Relaxed structures from a DFT study of interstitial O in amorphous In-Ga-Zn oxide (In:Ga:Zn = 2:1:2)

They can include metastable forms and reference structures, such as a clean host or a free molecule. Learned potentials proposed many of the starting structures, and made any amorphous part.

A periodic cell (Ga14In28O92Zn28), relaxed in r2SCAN:
162
Lattice="12.7405 0 0 0 12.7405 0 0 0 12.7405" pbc="T T T"
O 6.014 7.229 0.109
O 1.936 0.338 0.232
Ga 3.303 1.628 0.286
Ga 8.044 11.712 0.284
O 1.301 9.43 0.506
O 11.847 11.891 0.623
In 1.631 4.817 0.652
O 12.606 3.626 0.794
In 11.027 5.338 0.768
O 3.067 3.307 1.048
O 9.738 7.17 1.031
Zn 4.261 7.725 0.954
O 2.262 11.878 1.029
Ga 8.316 2.51 1.114
O 0.314 6.434 1.067
O 10.111 1.83 1.242
O 7.778 0.54 1.257
In 7.728 6.451 1.313
In 4.86 4.375 1.412
O 3.401 6.015 1.404
O 9.336 10.887 1.368
O 8.997 4.374 1.594
O 6.452 2.769 1.806
In 5.814 0.672 1.897
In 0.272 10.65 1.924
O 7.588 8.507 2.088
O 3.765 1.079 2.189
In 9.628 8.95 2.192
In 10.201 12.735 2.207
O 11.756 8.946 2.436
O 6.369 5.439 2.49
O 4.475 8.597 2.662
In 12.566 3.379 2.895
O 11.351 5.144 2.861
Zn 12.694 7.118 2.853
Zn 3.285 12.027 2.928
O 5.31 11.606 2.951
O 1.666 4.36 3.121
O 0.904 1.629 3.254
Ga 9.746 4.107 3.347
In 6.227 9.47 3.314
O 11.65 11.671 3.329
In 2.786 2.495 3.435
Ga 6.639 3.826 3.424
O 1.855 10.698 3.372
In 2.98 5.917 3.471
O 4.551 3.713 3.585
Zn 2.884 9.056 3.563
O 1.718 7.529 3.706
O 8.26 2.969 3.755
O 9.005 0.058 3.96
O 10.931 2.686 3.982
Zn 12.645 0.314 4.105
O 9.575 9.176 4.339
Zn 11.556 9.297 4.446
Zn 8.972 11.04 4.644
O 9.418 5.462 4.662
O 12.113 7.313 4.716
O 7.006 10.675 4.87
O 3.362 12.483 4.902
O 6.57 7.989 5.022
O 6.055 1.392 5.061
O 6.526 4.34 5.236
In 5.412 12.112 5.181
In 8.198 1.428 5.258
O 3.757 6.033 5.31
Ga 11.019 6.056 5.404
Zn 1.058 7.924 5.623
In 1.925 11.095 5.57
O 2.832 2.559 5.654
In 4.875 3.012 5.72
O 2.955 9.243 5.651
O 0.136 9.807 5.745
In 8.534 7.96 5.837
Zn 11.151 2.841 5.858
In 5.747 6.22 5.877
O 0.366 12.614 5.883
Zn 8.337 4.537 6.011
O 11.875 4.682 6.228
O 9.947 11.306 6.367
O 9.248 2.849 6.498
Zn 6.127 9.359 6.493
O 10.255 7.209 6.659
Zn 2.861 5.3 6.82
In 1.661 1.281 6.852
O 7.67 6.175 6.931
O 5.212 10.936 6.934
O 7.568 0.109 7.059
In 11.872 11.134 7.089
O 12.461 2.323 7.182
O 4.723 4.526 7.243
O 1.921 7.173 7.31
O 5.025 7.688 7.333
Ga 3.272 8.439 7.262
O 7.928 9.394 7.345
Ga 8.459 11.223 7.412
O 2.199 11.866 7.6
Ga 12.721 4.215 7.806
O 6.883 2.751 8.048
O 1.773 4.517 8.129
O 4.644 0.693 8.284
Ga 6.451 0.94 8.321
Zn 8.831 2.863 8.42
In 11.14 7.691 8.411
O 11.956 9.511 8.481
In 4.011 11.359 8.536
Ga 5.73 4.056 8.681
O 12.248 6.008 8.829
Zn 8.283 6.104 8.768
O 3.362 9.373 8.834
O 12.089 12.282 8.784
O 1.698 1.464 8.972
In 11.679 1.506 9.116
Ga 5.298 7.238 9.102
O 8.703 11.127 9.211
O 9.612 1.371 9.337
Zn 1.252 12.283 9.266
O 6.364 5.678 9.437
In 1.579 6.242 9.425
O 12.238 3.513 9.498
O 9.132 4.479 9.488
O 9.325 7.596 9.478
Zn 8.11 9.257 9.514
Zn 3.556 1.577 9.636
O 3.73 6.607 9.866
O 6.255 8.546 9.925
O 4.86 3.109 9.951
O 6.896 0.485 10.089
Ga 8.712 12.72 10.127
Zn 12.699 9.784 10.177
Zn 11.333 5 10.342
Zn 3.177 8.4 10.51
Zn 1.068 2.847 10.594
O 1.216 8.053 10.552
O 3.885 11.717 10.639
O 1.037 11.228 10.866
Zn 3.577 4.194 11.062
O 12.368 1.503 11.2
O 1.757 4.868 11.201
O 2.784 2.262 11.317
Ga 8.791 4.223 11.317
Zn 5.537 12.41 11.307
Zn 6.255 5.905 11.441
Zn 5.987 2.614 11.576
O 11.397 6.488 11.635
In 9.656 7.691 11.618
O 11.33 9.239 11.606
O 8.352 9.287 11.625
O 9.302 12.228 11.769
O 10.508 3.997 11.881
O 8.191 5.897 11.873
O 7.847 2.831 12.015
In 6.287 9.125 11.97
Zn 0.219 12.654 12.024
O 5.221 4.438 12.126
O 4.055 9.026 12.14
In 2.673 10.64 12.096
Zn 10.578 10.842 12.291
In 0.142 7.939 12.385
O 5.087 1.151 12.56
Zn 11.342 2.352 12.59
O 6.376 11.143 12.56

A periodic cell (Ga14In28O92Zn28), relaxed in HSE06:
162
Lattice="12.7405 0 0 0 12.7405 0 0 0 12.7405" pbc="T T T"
O 6.016 7.25 0.103
O 1.937 0.338 0.264
Ga 3.295 1.634 0.283
Ga 8.039 11.699 0.286
O 1.277 9.443 0.489
In 1.631 4.827 0.646
O 11.861 11.861 0.607
O 12.61 3.638 0.802
In 11.022 5.341 0.77
O 3.068 3.326 1.017
O 9.718 7.172 1.038
Zn 4.267 7.732 0.964
O 2.304 11.886 0.983
Ga 8.327 2.499 1.106
O 0.331 6.441 1.054
O 10.104 1.792 1.234
O 7.765 0.523 1.252
In 7.713 6.479 1.305
In 4.853 4.37 1.423
O 3.411 6.015 1.427
O 9.328 10.875 1.375
O 9.02 4.344 1.606
O 6.477 2.754 1.815
In 5.805 0.68 1.876
In 0.253 10.634 1.923
O 7.59 8.502 2.12
O 3.762 1.099 2.18
In 9.62 8.944 2.207
In 10.179 12.721 2.213
O 6.384 5.423 2.458
O 11.74 8.941 2.454
O 4.471 8.643 2.656
O 11.369 5.17 2.842
In 12.578 3.4 2.894
Zn 12.675 7.1 2.857
O 5.322 11.636 2.936
Zn 3.289 12.027 2.902
O 1.682 4.351 3.128
O 0.903 1.656 3.261
In 6.225 9.472 3.314
O 11.65 11.702 3.297
In 2.785 2.487 3.443
Ga 6.652 3.827 3.414
Ga 9.76 4.118 3.352
O 1.835 10.707 3.354
In 2.958 5.921 3.474
O 4.566 3.677 3.568
Zn 2.862 9.064 3.55
O 1.712 7.527 3.695
O 8.264 2.997 3.807
O 9.011 0.071 3.979
O 10.953 2.733 3.987
Zn 12.661 0.316 4.093
O 9.562 9.175 4.347
Zn 11.544 9.262 4.467
O 9.444 5.465 4.668
O 12.126 7.301 4.74
Zn 8.959 11.046 4.661
O 6.985 10.681 4.853
O 3.363 12.454 4.872
O 6.576 7.994 5.028
O 6.055 1.391 5.122
O 6.506 4.364 5.219
In 5.399 12.12 5.162
In 8.188 1.429 5.27
O 3.776 5.994 5.288
Ga 11.017 6.069 5.439
O 2.847 2.52 5.648
Zn 1.071 7.942 5.623
In 1.922 11.101 5.558
In 4.87 3.03 5.7
O 2.917 9.238 5.651
O 0.128 9.825 5.744
Zn 11.132 2.867 5.875
In 5.751 6.233 5.869
In 8.527 7.97 5.851
O 0.377 12.619 5.874
Zn 8.325 4.53 5.977
O 11.851 4.696 6.275
O 9.955 11.293 6.375
O 9.234 2.844 6.507
Zn 6.132 9.38 6.486
O 10.252 7.243 6.666
In 1.643 1.285 6.848
Zn 2.88 5.327 6.842
O 7.672 6.176 6.923
O 5.182 10.941 6.904
O 7.59 0.105 7.079
In 11.875 11.133 7.087
O 12.459 2.329 7.188
O 4.726 4.508 7.241
O 1.936 7.17 7.308
O 5.018 7.685 7.32
Ga 3.271 8.447 7.259
O 7.925 9.407 7.339
Ga 8.479 11.226 7.428
O 2.209 11.874 7.582
Ga 12.725 4.211 7.822
O 6.888 2.746 8.078
O 1.766 4.535 8.136
O 4.662 0.678 8.303
Ga 6.461 0.934 8.326
Zn 8.832 2.852 8.436
In 11.137 7.694 8.421
O 11.949 9.509 8.48
In 4.01 11.365 8.52
Ga 5.729 4.051 8.682
Zn 8.281 6.092 8.765
O 3.367 9.383 8.819
O 12.102 12.299 8.754
O 12.248 6.026 8.853
O 1.708 1.469 8.954
In 11.682 1.505 9.123
Ga 5.296 7.231 9.084
O 8.72 11.117 9.219
Zn 1.256 12.285 9.245
O 9.626 1.357 9.345
O 6.355 5.677 9.434
In 1.578 6.237 9.435
O 12.234 3.511 9.503
O 9.127 4.475 9.505
O 9.331 7.584 9.483
Zn 8.115 9.249 9.521
Zn 3.561 1.595 9.618
O 3.725 6.615 9.839
O 6.245 8.54 9.91
O 4.866 3.117 9.96
O 6.907 0.464 10.087
Ga 8.717 12.709 10.131
Zn 12.701 9.774 10.178
Zn 11.329 5.002 10.349
Zn 3.178 8.398 10.488
Zn 1.069 2.837 10.592
O 1.215 8.043 10.556
O 3.892 11.687 10.625
O 1.047 11.229 10.847
Zn 3.578 4.172 11.089
O 12.37 1.496 11.201
O 1.765 4.874 11.209
O 2.784 2.256 11.31
Ga 8.794 4.227 11.332
Zn 5.533 12.401 11.302
Zn 6.252 5.903 11.447
Zn 5.987 2.62 11.592
In 9.652 7.684 11.624
O 11.327 9.222 11.602
O 8.335 9.251 11.621
O 11.382 6.487 11.659
O 9.292 12.2 11.768
O 10.508 4 11.893
O 8.184 5.891 11.888
In 6.267 9.125 11.938
O 7.85 2.835 12.02
Zn 0.236 12.646 12.026
O 5.224 4.441 12.145
O 4.039 9.022 12.129
In 2.666 10.629 12.078
Zn 10.579 10.83 12.297
In 0.141 7.936 12.38
O 6.383 11.123 12.54
O 5.078 1.149 12.556
Zn 11.349 2.358 12.599

A periodic cell (Ga14In28O92Zn28, charge -1, net moment 1 μB), relaxed in r2SCAN:
162
Lattice="12.7405 0 0 0 12.7405 0 0 0 12.7405" pbc="T T T"
O 5.997 7.275 0.114
Ga 3.273 1.59 0.224
Ga 8.07 11.714 0.276
O 1.25 9.403 0.416
In 1.623 4.806 0.646
O 11.899 11.941 0.648
O 12.598 3.612 0.787
In 11.014 5.338 0.768
O 3.041 3.267 1.035
O 9.725 7.174 1.035
Zn 4.223 7.75 0.958
Ga 8.312 2.501 1.11
O 0.289 6.414 1.057
O 7.775 0.551 1.238
O 10.113 1.823 1.244
In 7.702 6.49 1.315
In 4.842 4.345 1.39
O 3.397 6.003 1.397
O 9.366 10.898 1.36
O 2.379 11.497 1.384
O 8.992 4.364 1.59
O 6.443 2.769 1.809
In 5.801 0.655 1.852
In 0.359 10.635 1.908
O 7.609 8.52 2.128
O 3.77 1.056 2.166
In 9.655 8.959 2.199
In 10.247 12.731 2.216
O 11.776 8.944 2.426
O 6.353 5.44 2.467
O 4.478 8.591 2.686
Zn 12.715 7.129 2.841
In 12.553 3.355 2.885
O 11.346 5.13 2.857
O 5.378 11.604 2.976
Zn 3.32 11.962 2.973
O 1.654 4.328 3.111
O 0.887 1.596 3.226
Ga 9.742 4.11 3.341
In 6.23 9.493 3.321
O 11.651 11.618 3.345
In 2.779 2.46 3.385
Ga 6.637 3.837 3.407
In 2.997 5.861 3.471
O 4.516 3.736 3.569
Zn 2.886 9.03 3.591
O 1.715 10.555 3.565
O 1.738 7.472 3.711
O 8.254 2.981 3.759
O 9.012 0.066 3.947
O 10.916 2.683 3.977
Zn 12.703 0.236 4.092
O 9.607 9.189 4.347
Zn 11.613 9.357 4.416
Zn 8.994 11.048 4.637
O 9.415 5.469 4.653
O 12.113 7.322 4.702
O 7.036 10.666 4.903
O 3.387 12.397 4.895
O 6.568 7.989 5.03
O 6.053 1.404 5.061
In 8.201 1.432 5.249
O 6.512 4.345 5.218
In 5.447 12.114 5.196
O 3.753 6.024 5.318
Ga 11.022 6.063 5.388
O 2.828 2.51 5.62
Zn 1.058 7.906 5.617
In 1.919 11.051 5.638
In 4.856 3.016 5.699
O 2.951 9.197 5.688
Zn 11.157 2.841 5.848
In 8.543 7.971 5.823
O 0.104 9.768 5.84
In 5.742 6.221 5.883
O 0.368 12.597 5.896
Zn 8.331 4.535 5.996
O 11.882 4.685 6.21
O 9.922 11.342 6.375
O 9.255 2.856 6.491
Zn 6.12 9.338 6.51
O 10.244 7.191 6.66
Zn 2.856 5.301 6.829
In 1.649 1.272 6.855
O 7.665 6.164 6.925
O 7.55 0.122 7.043
O 5.241 10.935 6.952
In 11.834 11.128 7.113
O 12.459 2.33 7.177
O 4.72 4.519 7.234
O 1.906 7.145 7.325
O 5.017 7.673 7.348
Ga 3.257 8.409 7.294
O 7.93 9.383 7.349
Ga 8.421 11.223 7.399
O 2.222 11.871 7.617
Ga 12.713 4.221 7.8
O 6.907 2.778 8.028
O 1.768 4.505 8.133
O 4.646 0.722 8.262
Ga 6.451 0.973 8.311
Zn 8.849 2.878 8.418
In 11.12 7.688 8.414
O 11.848 9.535 8.535
In 4.034 11.351 8.544
Ga 5.761 4.089 8.66
O 12.226 6 8.812
Zn 8.267 6.123 8.765
O 3.357 9.357 8.846
O 12.1 12.295 8.776
O 1.693 1.46 8.968
In 11.695 1.508 9.124
Ga 5.259 7.27 9.133
O 8.662 11.144 9.201
O 9.625 1.38 9.326
Zn 1.262 12.276 9.285
O 6.354 5.716 9.438
In 1.562 6.242 9.425
O 12.235 3.52 9.497
O 9.122 4.496 9.494
O 9.303 7.606 9.485
Zn 8.094 9.272 9.526
Zn 3.562 1.637 9.597
O 4.893 3.151 9.927
O 3.708 6.63 9.912
O 6.226 8.587 9.918
O 6.915 0.529 10.075
Ga 8.72 12.733 10.118
Zn 12.682 9.784 10.194
Zn 11.311 5.002 10.333
O 1.162 8.04 10.509
Zn 1.067 2.859 10.601
Zn 3.102 8.458 10.56
O 3.981 11.659 10.608
O 1.036 11.196 10.842
Zn 3.584 4.269 11.024
O 12.371 1.509 11.201
O 1.734 4.91 11.205
O 2.826 2.382 11.257
Ga 8.78 4.244 11.327
Zn 5.562 12.45 11.293
Zn 6.244 5.948 11.449
Zn 5.982 2.649 11.553
O 11.355 6.492 11.623
In 9.627 7.724 11.627
O 11.281 9.246 11.618
O 8.294 9.297 11.628
O 9.323 12.232 11.754
O 10.499 3.996 11.88
O 8.174 5.914 11.882
O 7.841 2.845 12.015
In 6.218 9.179 11.956
O 5.216 4.472 12.115
Zn 0.322 12.702 12.073
O 4.014 9.076 12.166
In 2.687 10.805 12.179
Zn 10.651 10.895 12.31
In 0.108 7.917 12.359
O 5.098 1.191 12.53
O 2.155 0.212 12.571
Zn 11.331 2.344 12.581
O 6.38 11.186 12.58

A periodic cell (Ga14In28O92Zn28, charge -1, net moment 1 μB), relaxed in HSE06:
162
Lattice="12.7405 0 0 0 12.7405 0 0 0 12.7405" pbc="T T T"
O 5.99 7.295 0.104
Ga 3.266 1.589 0.222
Ga 8.063 11.709 0.28
O 1.224 9.415 0.404
In 1.624 4.812 0.64
O 11.907 11.91 0.633
O 12.603 3.622 0.793
In 11.007 5.338 0.773
O 3.042 3.281 1.013
O 0.304 6.418 1.046
O 9.697 7.175 1.045
Zn 4.223 7.763 0.968
Ga 8.329 2.487 1.098
O 7.762 0.542 1.231
O 10.113 1.778 1.229
In 7.676 6.535 1.303
In 4.835 4.342 1.403
O 3.405 6.003 1.419
O 9.354 10.889 1.368
O 2.388 11.486 1.358
O 9.023 4.317 1.601
In 5.796 0.674 1.841
O 6.466 2.76 1.82
In 0.348 10.626 1.907
O 7.604 8.532 2.146
O 3.767 1.075 2.158
In 9.646 8.956 2.209
In 10.235 12.713 2.217
O 6.373 5.429 2.432
O 11.758 8.94 2.44
O 4.476 8.637 2.682
O 11.362 5.15 2.841
Zn 12.697 7.115 2.846
In 12.564 3.372 2.88
Zn 3.332 11.971 2.948
O 5.395 11.638 2.963
O 1.665 4.323 3.118
O 0.889 1.62 3.226
Ga 9.759 4.114 3.346
In 6.226 9.51 3.316
O 11.659 11.649 3.316
In 2.777 2.46 3.387
Ga 6.657 3.845 3.395
In 2.975 5.864 3.473
O 1.709 10.567 3.546
O 4.527 3.71 3.55
Zn 2.869 9.03 3.592
O 1.731 7.468 3.708
O 8.259 3.009 3.816
O 9.022 0.078 3.963
O 10.941 2.722 3.984
Zn 12.715 0.246 4.084
O 9.59 9.186 4.35
Zn 11.597 9.32 4.432
O 9.44 5.468 4.658
O 12.121 7.312 4.725
Zn 8.98 11.054 4.652
O 7.015 10.675 4.887
O 3.392 12.374 4.873
O 6.574 7.995 5.034
O 6.055 1.404 5.117
O 6.491 4.372 5.197
In 5.435 12.123 5.185
In 8.194 1.432 5.26
O 3.772 5.988 5.298
Ga 11.018 6.075 5.423
O 2.843 2.479 5.611
Zn 1.066 7.924 5.622
In 1.916 11.06 5.618
In 4.852 3.035 5.673
O 2.917 9.196 5.692
In 8.534 7.981 5.836
O 0.097 9.786 5.832
Zn 11.139 2.865 5.867
In 5.746 6.237 5.875
O 0.381 12.604 5.887
Zn 8.318 4.527 5.962
O 11.86 4.7 6.256
O 9.933 11.321 6.381
O 9.241 2.849 6.502
Zn 6.123 9.359 6.501
O 10.239 7.223 6.667
In 1.638 1.276 6.85
Zn 2.877 5.324 6.85
O 7.666 6.164 6.916
O 5.219 10.944 6.93
O 7.575 0.118 7.061
In 11.84 11.122 7.111
O 12.462 2.337 7.182
O 4.723 4.501 7.23
O 1.921 7.144 7.327
O 5.007 7.673 7.336
Ga 3.254 8.42 7.295
O 7.925 9.396 7.343
Ga 8.443 11.225 7.414
O 2.231 11.876 7.596
Ga 12.719 4.218 7.816
O 6.91 2.773 8.057
O 1.763 4.526 8.141
O 4.664 0.709 8.28
Ga 6.461 0.966 8.314
Zn 8.849 2.866 8.435
In 11.114 7.691 8.424
O 11.861 9.525 8.527
In 4.031 11.359 8.53
Ga 5.755 4.081 8.661
O 12.108 12.31 8.743
O 12.225 6.017 8.838
Zn 8.264 6.109 8.761
O 3.359 9.371 8.835
O 1.705 1.462 8.949
In 11.697 1.508 9.127
Ga 5.259 7.265 9.116
O 8.686 11.131 9.207
O 9.639 1.366 9.334
Zn 1.263 12.275 9.259
O 6.343 5.713 9.433
In 1.562 6.241 9.436
O 12.231 3.517 9.5
O 9.116 4.491 9.511
O 9.307 7.592 9.489
Zn 8.097 9.263 9.534
Zn 3.568 1.644 9.586
O 4.896 3.155 9.937
O 3.703 6.645 9.888
O 6.217 8.581 9.906
O 6.926 0.504 10.07
Ga 8.726 12.721 10.12
Zn 12.689 9.768 10.196
Zn 11.309 5.003 10.341
O 1.162 8.026 10.52
Zn 3.105 8.457 10.543
Zn 1.069 2.844 10.594
O 3.983 11.646 10.596
O 1.044 11.196 10.82
Zn 3.582 4.243 11.05
O 12.374 1.5 11.198
O 1.744 4.914 11.213
O 2.822 2.369 11.254
Ga 8.782 4.247 11.342
Zn 5.559 12.443 11.291
Zn 6.237 5.944 11.452
Zn 5.98 2.655 11.572
In 9.624 7.714 11.632
O 11.277 9.228 11.613
O 8.279 9.258 11.625
O 11.341 6.489 11.651
O 9.311 12.205 11.754
O 10.498 4 11.891
O 8.164 5.908 11.898
In 6.202 9.18 11.928
O 7.844 2.848 12.018
O 5.215 4.473 12.135
Zn 0.329 12.689 12.069
O 4.001 9.082 12.157
In 2.678 10.803 12.158
Zn 10.645 10.878 12.315
In 0.105 7.915 12.36
O 5.092 1.188 12.53
O 2.159 0.198 12.598
Zn 11.341 2.349 12.587
O 6.389 11.166 12.558

A periodic cell (Ga14In28O92Zn28, charge -1, net moment 1 μB), relaxed in r2SCAN:
162
Lattice="12.7405 0 0 0 12.7405 0 0 0 12.7405" pbc="T T T"
O 5.988 7.274 0.086
Ga 3.219 1.446 0.322
Ga 8.066 11.752 0.343
O 2.18 12.616 0.375
O 1.316 9.597 0.534
In 1.64 4.798 0.664
In 10.997 5.315 0.715
O 11.871 11.959 0.659
O 12.549 3.644 0.765
Zn 4.235 7.721 0.939
O 3.03 3.213 0.973
O 0.345 6.45 1.038
O 9.731 7.182 1.023
O 10.136 1.849 1.329
In 7.717 6.454 1.295
Ga 8.305 2.49 1.398
In 4.827 4.314 1.372
O 3.405 5.994 1.372
O 9.383 10.885 1.37
O 7.801 0.486 1.453
O 9.054 4.431 1.607
In 5.78 0.639 1.942
O 6.34 2.72 1.923
In 0.192 10.641 1.974
O 7.581 8.503 2.095
In 9.625 8.941 2.192
In 10.222 12.736 2.236
O 3.718 1.059 2.287
O 6.378 5.415 2.443
O 11.76 8.904 2.457
O 4.452 8.563 2.668
O 11.39 5.201 2.831
In 12.57 3.392 2.88
Zn 12.703 6.988 2.878
O 5.264 11.569 2.979
Zn 3.275 12.066 3.023
O 1.664 4.375 3.09
In 6.205 9.413 3.341
O 1.881 10.754 3.293
O 0.938 1.688 3.373
Ga 9.772 4.181 3.36
O 11.664 11.683 3.372
Ga 6.536 3.838 3.464
O 4.453 3.924 3.506
In 3.089 5.856 3.489
Zn 2.83 9.04 3.513
In 2.844 2.543 3.553
O 8.256 2.968 3.613
O 1.753 7.457 3.682
O 9.104 0.06 4.032
O 10.938 2.776 4.017
Zn 12.665 0.329 4.128
O 9.578 9.149 4.338
Zn 11.55 9.203 4.491
O 9.442 5.472 4.708
O 12.154 7.268 4.749
Zn 8.988 11.024 4.662
O 7.027 10.653 4.844
O 6.054 1.372 4.963
O 6.552 7.954 5.039
O 3.357 12.473 4.985
In 8.181 1.446 5.208
In 5.435 12.091 5.186
O 6.508 4.284 5.264
O 3.747 6.063 5.389
Ga 11.03 6.066 5.492
Zn 1.116 7.857 5.612
O 2.914 9.211 5.631
In 1.916 11.07 5.588
O 0.14 9.792 5.739
O 3.001 2.562 5.762
In 8.522 7.958 5.843
Zn 11.154 2.86 5.903
O 0.381 12.611 5.899
Zn 8.336 4.548 6.043
In 5.729 6.186 5.982
In 5.063 2.881 6.134
O 11.878 4.689 6.299
O 9.965 11.231 6.384
O 9.211 2.827 6.471
Zn 6.12 9.329 6.511
O 10.277 7.284 6.673
In 1.708 1.264 6.857
Zn 2.945 5.258 6.907
O 7.677 6.186 6.923
O 5.185 10.901 6.902
O 7.544 0.037 7.015
In 11.889 11.112 7.104
O 12.494 2.33 7.195
O 1.917 7.156 7.344
Ga 3.24 8.436 7.269
O 4.846 4.624 7.429
O 5.01 7.753 7.355
O 7.916 9.383 7.36
Ga 8.473 11.195 7.421
O 2.179 11.839 7.61
O 6.645 2.642 7.696
Ga 0.019 4.214 7.859
O 4.628 0.668 8.203
O 1.812 4.504 8.187
Ga 6.444 0.878 8.283
Zn 8.819 2.887 8.409
In 11.154 7.674 8.46
O 11.969 9.501 8.512
In 4.008 11.339 8.513
Zn 8.268 6.161 8.788
O 3.298 9.392 8.834
O 12.078 12.282 8.784
Ga 5.973 4.064 8.859
O 9.628 4.73 8.924
O 12.303 6.015 8.862
O 1.717 1.448 8.967
In 11.718 1.507 9.149
Ga 5.252 7.389 9.15
O 8.72 11.149 9.225
O 9.637 1.379 9.303
Zn 1.241 12.28 9.273
O 12.284 3.501 9.55
O 6.356 5.905 9.459
In 1.623 6.234 9.496
O 9.319 7.655 9.502
Zn 3.587 1.497 9.643
Zn 8.091 9.297 9.559
O 7.727 3.751 9.819
O 3.709 6.741 9.938
O 6.168 8.778 9.912
O 4.925 3.027 9.966
Ga 8.733 0.009 10.128
O 6.911 0.511 10.059
Zn 12.718 9.795 10.203
Zn 11.221 4.989 10.282
Zn 1.092 2.828 10.633
O 1.19 8.062 10.617
Zn 3.118 8.516 10.571
O 3.938 11.784 10.582
O 1.049 11.242 10.864
Zn 3.606 4.024 11.114
O 1.825 4.797 11.215
O 12.399 1.469 11.267
O 2.782 2.112 11.325
Zn 5.573 12.434 11.314
Zn 6.223 5.942 11.433
Ga 8.588 4.084 11.462
Zn 6.025 2.549 11.621
O 11.379 6.469 11.633
In 9.658 7.697 11.633
O 8.332 9.274 11.648
O 11.335 9.267 11.661
O 10.38 3.939 11.77
O 9.293 12.268 11.791
O 8.169 5.855 11.892
In 6.26 9.184 11.988
O 5.264 4.414 12.109
In 2.707 10.837 12.149
O 4.019 9.15 12.196
Zn 0.423 12.716 12.173
O 7.804 2.696 12.334
Zn 10.623 10.914 12.301
In 0.151 8.007 12.455
O 5.071 1.098 12.631
Zn 11.264 2.339 12.568
O 6.402 11.192 12.594

A periodic cell (Ga14In28O92Zn28, charge -1, net moment 1 μB), relaxed in HSE06:
162
Lattice="12.7405 0 0 0 12.7405 0 0 0 12.7405" pbc="T T T"
O 5.988 7.301 0.088
Ga 3.211 1.453 0.312
Ga 8.055 11.748 0.35
O 2.186 12.615 0.36
O 1.294 9.608 0.518
O 11.87 11.932 0.645
In 1.638 4.814 0.664
In 10.986 5.313 0.725
O 12.548 3.656 0.775
O 3.05 3.252 0.888
Zn 4.235 7.74 0.946
O 0.363 6.464 1.033
O 9.716 7.183 1.036
O 10.125 1.812 1.319
In 7.706 6.477 1.293
O 7.778 0.483 1.441
Ga 8.31 2.48 1.381
In 4.824 4.327 1.382
O 3.411 6.006 1.395
O 9.367 10.874 1.381
O 9.077 4.398 1.612
In 5.763 0.659 1.927
O 6.353 2.716 1.925
In 0.183 10.637 1.97
O 7.591 8.488 2.131
In 9.623 8.934 2.207
In 10.208 12.72 2.236
O 3.695 1.097 2.272
O 6.398 5.405 2.428
O 11.749 8.916 2.474
O 4.455 8.614 2.663
O 11.403 5.208 2.821
In 12.584 3.406 2.879
Zn 12.704 6.992 2.879
O 5.26 11.62 2.968
Zn 3.267 12.08 3.003
O 1.685 4.361 3.076
O 1.87 10.757 3.277
O 11.675 11.72 3.342
O 0.945 1.718 3.4
Ga 9.783 4.17 3.36
In 6.213 9.384 3.357
Ga 6.543 3.838 3.459
O 4.452 3.915 3.482
In 3.083 5.845 3.494
Zn 2.824 9.044 3.521
In 2.852 2.539 3.589
O 8.254 2.974 3.64
O 1.762 7.448 3.687
O 9.095 0.055 4.031
O 10.962 2.794 4.015
Zn 12.672 0.344 4.13
O 9.566 9.143 4.347
Zn 11.54 9.183 4.507
O 9.463 5.456 4.709
Zn 8.966 11.02 4.676
O 12.16 7.261 4.758
O 6.998 10.65 4.824
O 6.059 1.36 5.019
O 3.348 12.459 4.963
O 6.562 7.947 5.054
In 8.178 1.437 5.2
In 5.413 12.09 5.162
O 6.489 4.283 5.26
O 3.772 6.035 5.376
Ga 11.031 6.069 5.501
Zn 1.121 7.863 5.611
O 2.899 9.224 5.633
In 1.909 11.079 5.581
O 0.134 9.808 5.741
O 3.027 2.53 5.775
Zn 11.14 2.881 5.912
In 8.519 7.96 5.862
O 0.388 12.615 5.897
Zn 8.328 4.537 6.017
In 5.736 6.184 5.989
In 5.078 2.878 6.162
O 11.871 4.7 6.324
O 9.972 11.22 6.386
O 9.198 2.811 6.462
Zn 6.122 9.343 6.518
O 10.278 7.294 6.671
In 1.691 1.267 6.855
Zn 2.966 5.288 6.932
O 7.679 6.176 6.919
O 5.179 10.917 6.886
O 7.578 0.034 7.038
In 11.888 11.106 7.107
O 12.492 2.337 7.197
O 1.932 7.157 7.33
O 5.006 7.755 7.346
Ga 3.239 8.445 7.263
O 4.862 4.615 7.439
O 7.919 9.391 7.353
Ga 8.495 11.195 7.438
O 2.188 11.847 7.594
O 6.65 2.636 7.728
Ga 0.024 4.214 7.867
O 4.642 0.663 8.206
O 1.807 4.525 8.19
Ga 6.453 0.861 8.282
Zn 8.801 2.847 8.403
In 11.145 7.667 8.462
O 11.946 9.495 8.512
In 4.005 11.349 8.498
Zn 8.258 6.129 8.795
O 3.304 9.405 8.815
O 12.087 12.302 8.754
O 1.728 1.453 8.946
Ga 5.982 4.067 8.882
O 9.675 4.724 8.87
O 12.309 6.032 8.882
Ga 5.242 7.393 9.139
In 11.713 1.51 9.151
O 8.745 11.131 9.233
O 9.642 1.365 9.316
Zn 1.243 12.286 9.257
O 12.288 3.497 9.547
O 6.336 5.916 9.469
In 1.621 6.228 9.511
O 9.322 7.626 9.509
Zn 3.596 1.53 9.614
Zn 8.099 9.281 9.567
O 7.78 3.836 9.787
O 3.692 6.761 9.912
O 6.161 8.778 9.9
O 4.937 3.037 9.988
O 6.919 0.481 10.05
Ga 8.735 12.731 10.131
Zn 12.713 9.78 10.202
Zn 11.245 4.988 10.3
Zn 1.093 2.819 10.63
O 1.182 8.055 10.62
Zn 3.108 8.526 10.551
O 3.942 11.754 10.569
O 1.05 11.238 10.844
Zn 3.6 3.994 11.175
O 1.824 4.802 11.225
O 12.395 1.465 11.264
O 2.778 2.091 11.308
Zn 5.566 12.424 11.308
Zn 6.223 5.952 11.444
Ga 8.584 4.09 11.465
In 9.656 7.685 11.642
O 8.317 9.234 11.645
Zn 6.011 2.558 11.655
O 11.367 6.463 11.664
O 11.331 9.248 11.663
O 10.374 3.945 11.771
O 9.277 12.242 11.793
O 8.164 5.853 11.919
In 6.243 9.187 11.96
O 5.274 4.427 12.131
In 2.695 10.842 12.135
O 4 9.16 12.185
Zn 0.415 12.699 12.165
O 7.804 2.699 12.322
Zn 10.611 10.895 12.308
In 0.152 8.007 12.451
O 5.061 1.09 12.629
Zn 11.263 2.347 12.571
O 6.408 11.174 12.575
